Relaxed structures: Sn3O4

Biaxial strain was applied to Sn3O4 in the (100) plane. Positive strain is tensile. The atoms and the rest of the lattice relaxed, so that the only stress is the imposed one.

Sn3O4 (P21/c), relaxed in optB86b-vdW (VASP):
{"group": "P2_1/c", "cell": {"a": 8.16, "b": 4.9, "c": 5.815, "beta": 94.85}, "sites": [["O", "4e", 0.0967, 0.1975, 0.7244], ["O", "4e", 0.2346, 0.6755, 0.5036], ["Sn", "2a", 0, 0, 0], ["Sn", "4e", 0.328, 0.0031, 0.7062]]}

Sn3O4 (P21/c), relaxed in LDA (CP2K):
{"group": "P2_1/c", "cell": {"a": 7.974, "b": 4.795, "c": 5.724, "beta": 94.84}, "sites": [["O", "4e", 0.0982, 0.1987, 0.7253], ["O", "4e", 0.2356, 0.6764, 0.5005], ["Sn", "2a", 0, 0, 0], ["Sn", "4e", 0.3305, 0.0015, 0.7036]]}

Sn3O4 (P21/c), +1.2% biaxial strain in the (100) plane, relaxed in r2SCAN+rVV10 (our DFT code):
{"group": "P2_1/c", "cell": {"a": 8.087, "b": 4.904, "c": 5.818, "beta": 94.99}, "sites": [["O", "4e", 0.0961, 0.1988, 0.7265], ["O", "4e", 0.2313, 0.6797, 0.502], ["Sn", "2a", 0, 0, 0], ["Sn", "4e", 0.3253, 0.5011, 0.2086]]}

Sn3O4 (P21/c), +1.2% biaxial strain in the (100) plane, relaxed in rVV10 (our DFT code):
{"group": "P2_1/c", "cell": {"a": 8.228, "b": 5.022, "c": 5.944, "beta": 95.13}, "sites": [["O", "4e", 0.0955, 0.1992, 0.7268], ["O", "4e", 0.2336, 0.6729, 0.5035], ["Sn", "2a", 0, 0, 0], ["Sn", "4e", 0.3238, 0.5011, 0.2045]]}

Sn3O4 (P21/c), +2.4% biaxial strain in the (100) plane, relaxed in r2SCAN+rVV10 (our DFT code):
{"group": "P2_1/c", "cell": {"a": 8.029, "b": 4.962, "c": 5.887, "beta": 95.07}, "sites": [["O", "4e", 0.0955, 0.1992, 0.7279], ["O", "4e", 0.2316, 0.6788, 0.5015], ["Sn", "2a", 0, 0, 0], ["Sn", "4e", 0.3246, 0.504, 0.2081]]}

Sn3O4 (P21/c), +2.4% biaxial strain in the (100) plane, relaxed in rVV10 (our DFT code):
{"group": "P2_1/c", "cell": {"a": 8.155, "b": 5.082, "c": 6.015, "beta": 95.2}, "sites": [["O", "4e", 0.0954, 0.2001, 0.7284], ["O", "4e", 0.2342, 0.6724, 0.5025], ["Sn", "2a", 0, 0, 0], ["Sn", "4e", 0.3236, 0.5038, 0.2038]]}

Sn3O4 (P21/c), +3.6% biaxial strain in the (100) plane, relaxed in r2SCAN+rVV10 (our DFT code):
{"group": "P2_1/c", "cell": {"a": 7.969, "b": 5.02, "c": 5.956, "beta": 95.11}, "sites": [["O", "4e", 0.095, 0.1991, 0.729], ["O", "4e", 0.2321, 0.6777, 0.5011], ["Sn", "2a", 0, 0, 0], ["Sn", "4e", 0.324, 0.5068, 0.2075]]}

Sn3O4 (P21/c), +3.6% biaxial strain in the (100) plane, relaxed in rVV10 (our DFT code):
{"group": "P2_1/c", "cell": {"a": 8.079, "b": 5.141, "c": 6.085, "beta": 95.25}, "sites": [["O", "4e", 0.0952, 0.2002, 0.7297], ["O", "4e", 0.2351, 0.6716, 0.5019], ["Sn", "2a", 0, 0, 0], ["Sn", "4e", 0.3235, 0.5066, 0.2033]]}

Sn3O4 (P21/c), +3.6% biaxial strain in the (100) plane, relaxed in optB86b-vdW (VASP):
{"group": "P2_1/c", "cell": {"a": 7.966, "b": 5.077, "c": 6.024, "beta": 95.05}, "sites": [["O", "4e", 0.0955, 0.2003, 0.7294], ["O", "4e", 0.2361, 0.6734, 0.5011], ["Sn", "2a", 0, 0, 0], ["Sn", "4e", 0.3262, 0.5052, 0.2043]]}

Sn3O4 (P21/c), +3.6% biaxial strain in the (100) plane, relaxed in LDA (CP2K):
{"group": "P2_1/c", "cell": {"a": 7.793, "b": 4.966, "c": 5.93, "beta": 95.06}, "sites": [["O", "4e", 0.0976, 0.2004, 0.7301], ["O", "4e", 0.2366, 0.6746, 0.4989], ["Sn", "2a", 0, 0, 0], ["Sn", "4e", 0.3292, 0.5072, 0.2028]]}

Sn3O4 (P21/c), +3.6% biaxial strain in the (100) plane, other dimensions held, relaxed in r2SCAN+rVV10 (our DFT code):
{"group": "P2_1/c", "cell": {"a": 8.159, "b": 5.02, "c": 5.957, "beta": 95.1}, "sites": [["O", "4e", 0.0932, 0.1984, 0.7289], ["O", "4e", 0.2271, 0.6775, 0.5022], ["Sn", "2a", 0, 0, 0], ["Sn", "4e", 0.3172, 0.5068, 0.2086]]}

Sn3O4 (P21/c), +3.6% biaxial strain in the (100) plane, other dimensions held, relaxed in rVV10 (our DFT code):
{"group": "P2_1/c", "cell": {"a": 8.304, "b": 5.141, "c": 6.086, "beta": 95.21}, "sites": [["O", "4e", 0.0933, 0.1994, 0.7295], ["O", "4e", 0.2291, 0.6719, 0.5027], ["Sn", "2a", 0, 0, 0], ["Sn", "4e", 0.316, 0.5069, 0.2045]]}
